Relaxed crystal structures

La3Sn2I (C2/m), relaxed in PBE:
{"group": "C2/m", "cell": {"a": 8.119, "b": 14.025, "c": 8.032, "beta": 109.51}, "sites": [["La", "4i", 0.2686, 0, 0.2702], ["La", "8j", 0.2491, 0.3388, 0.2636], ["I", "4g", 0, 0.1648, 0], ["Sn", "2b", 0, 0.5, 0], ["Sn", "2c", 0, 0, 0.5], ["Sn", "4h", 0, 0.6728, 0.5]]}

La3Cd2I (P4/mmm), relaxed in PBE:
{"group": "P4/mmm", "cell": {"a": 3.94, "c": 12.026}, "sites": [["La", "1a", 0, 0, 0], ["La", "2g", 0, 0, 0.3224], ["Cd", "2h", 0.5, 0.5, 0.1581], ["I", "1d", 0.5, 0.5, 0.5]]}

La2In2I (P63/mmc), relaxed in PBE:
{"group": "P6_3/mmc", "cell": {"a": 4.731, "c": 16.934}, "sites": [["La", "4e", 0, 0, 0.1276], ["In", "4f", "1/3", "2/3", -0.0226], ["I", "2c", "1/3", "2/3", 0.25]]}
